Relaxed structures from a DFT study of interstitial H in amorphous In-Ga oxide (In:Ga = 2:1)

They can include metastable forms and reference structures, such as a clean host or a free molecule. Learned potentials proposed many of the starting structures, and made any amorphous part.

A periodic cell (Ga24HIn48O108, charge -1), relaxed in HSE06:
181
Lattice="13.1928 0 0 0 13.1928 0 0 0 13.1928" pbc="T T T"
O 11.88 2.945 0.027
O 12.315 8.158 0.038
O 4.566 10.495 0.062
O 9.287 3.327 0.189
In 4.745 7.038 0.22
O 3.987 2.71 0.444
In 8.343 9.296 0.405
Ga 0.353 1.667 0.548
In 11.402 12.268 0.456
O 9.761 11.027 0.565
In 3.205 11.958 0.644
O 6.643 2.644 0.673
O 6.594 8.04 0.735
Ga 10.87 7.135 0.821
O 9.565 0.655 0.891
In 0.521 9.709 0.856
In 8.128 12.317 0.894
O 1.747 0.313 1.192
Ga 10.744 4.247 1.246
O 5.523 5.412 1.294
In 7.524 6.174 1.268
Ga 5.281 3.658 1.434
O 4.596 0.215 1.483
O 1.439 2.92 1.549
O 12.343 0.705 1.621
O 9.661 5.818 1.69
O 3.856 8.116 1.654
O 7.066 10.705 1.705
In 8.39 2.189 1.853
O 0.921 7.702 1.906
In 5.257 9.626 1.869
O 1.936 10.86 1.929
O 12.312 10.987 1.985
O 12.297 5.144 2.206
In 3.118 1.617 2.32
O 9.008 8.856 2.323
O 7.363 0.307 2.537
O 10.371 2.874 2.451
O 11.24 7.791 2.552
Ga 0.548 4.098 2.655
In 0.569 12.555 2.759
In 10.763 9.924 2.886
O 4.332 11.265 2.939
O 4.431 3.183 3.023
Ga 5.612 12.705 3.009
In 2.578 7.39 3.106
Ga 11.503 1.645 3.257
O 1.914 5.194 3.264
O 7.437 6.356 3.284
O 7.385 3.155 3.398
In 12.792 6.846 3.484
O 12.905 2.857 3.735
In 9.554 6.519 3.694
In 7.873 9.914 3.73
Ga 2.719 10.74 3.813
O 9.413 11.336 3.81
O 5.98 8.967 3.852
O 2.164 0.774 4.017
O 4.844 0.826 4.105
O 4.244 6.552 4.139
Ga 6.005 7.093 4.063
O 12.445 0.261 4.238
Ga 5.807 2.505 4.32
O 3.088 9.04 4.348
O 9.851 1.416 4.448
O 1.083 11.366 4.411
O 6.618 11.779 4.374
In 8.371 13.039 4.445
In 3.415 4.558 4.639
O 9.534 4.629 4.592
O 11.78 9.727 4.726
Ga 8.639 3.008 4.805
O 1.001 7.253 4.91
O 9.036 8.13 4.893
O 11.385 6.511 5.131
Ga 3.438 0.285 5.341
In 0.642 1.839 5.302
O 5.316 3.957 5.349
O 7.165 1.617 5.35
In 12.475 11.524 5.508
In 5.517 10.579 5.649
O 3.542 11.596 5.559
O 2.346 3.116 5.71
O 6.344 6.976 5.893
In 10.984 4.58 6.025
In 3.635 7.831 5.975
In 10.771 8.45 6.098
O 7.478 9.782 6.056
Ga 7.807 7.97 6.329
O 12.136 2.735 6.384
O 3.487 5.847 6.53
In 10.438 1.185 6.587
O 9.29 3.005 6.566
O 8.72 12.995 6.591
O 4.368 1.107 6.736
Ga 0.588 7.528 6.68
O 1.718 0.761 6.834
O 11.921 12.999 6.882
In 5.539 5.204 6.992
In 6.455 0.74 7.069
O 4.517 9.425 7.086
O 10.509 10.363 7.11
O 2.043 8.529 7.193
In 2.541 10.563 7.218
Ga 2.955 2.265 7.329
In 8.555 11.083 7.339
O 6.289 11.841 7.332
O 0.504 11.069 7.384
O 9.186 7.636 7.484
O 12.281 8.215 7.583
O 0.591 5.974 7.689
O 4.147 3.666 8.036
O 7.275 4.714 7.984
O 11.117 4.803 8.053
In 2.404 5.087 8.161
In 0.367 13.048 8.233
O 1.46 3.224 8.347
In 12.293 3.11 8.488
O 5.654 6.747 8.528
In 11.983 10.183 8.525
In 8.67 3.259 8.553
O 10.363 1.895 8.669
O 3.56 11.636 8.701
O 7.017 1.786 8.758
Ga 5.369 11.206 8.784
O 8.101 9.829 8.937
In 12.321 6.15 9.178
Ga 9.122 8.17 9.236
In 4.404 8.158 9.357
O 3.345 1.347 9.477
O 12.948 1.427 9.482
Ga 6.948 5.729 9.513
O 12.008 12.04 9.629
O 3.048 6.348 9.655
In 4.933 2.828 9.754
O 8.991 12.394 9.893
O 5.396 9.863 10.007
In 10.741 0.462 10.096
O 10.618 7.039 10.059
O 1.45 12.53 10.135
O 5.775 12.496 10.069
Ga 3.308 12.806 10.148
In 1.572 2.279 10.219
O 7.919 7.157 10.231
O 10.327 9.588 10.166
O 12.627 4.271 10.299
O 8.526 4.423 10.298
O 13.167 9.782 10.251
In 1.8 8.61 10.38
Ga 8.805 10.653 10.439
In 7.436 0.523 10.528
O 5.678 4.713 10.525
O 0.191 7.163 10.757
O 3.159 3.714 10.876
Ga 4.007 5.46 10.923
Ga 0.106 11.558 10.911
O 9.042 1.724 11.255
O 6.116 2.087 11.273
H 6.084 7.367 11.255
In 11.697 8.448 11.294
O 5.119 7.298 11.357
In 9.32 6.087 11.493
In 5.765 11.089 11.732
O 7.744 10.325 11.87
O 3.814 12.856 11.947
In 7.629 3.467 11.995
O 11.396 0.468 12.053
Ga 12.417 4.347 12.091
O 1.157 2.206 12.19
O 1.754 8.825 12.525
O 6.835 12.886 12.544
O 7.668 5.47 12.586
O 3.218 5.829 12.622
Ga 10.258 1.809 12.747
O 13.062 11.326 12.671
O 11.076 5.51 12.752
O 9.687 7.866 12.751
In 5.255 1.094 12.893
In 2.402 3.811 12.89
O 0.689 4.993 12.97
In 1.047 6.963 12.96
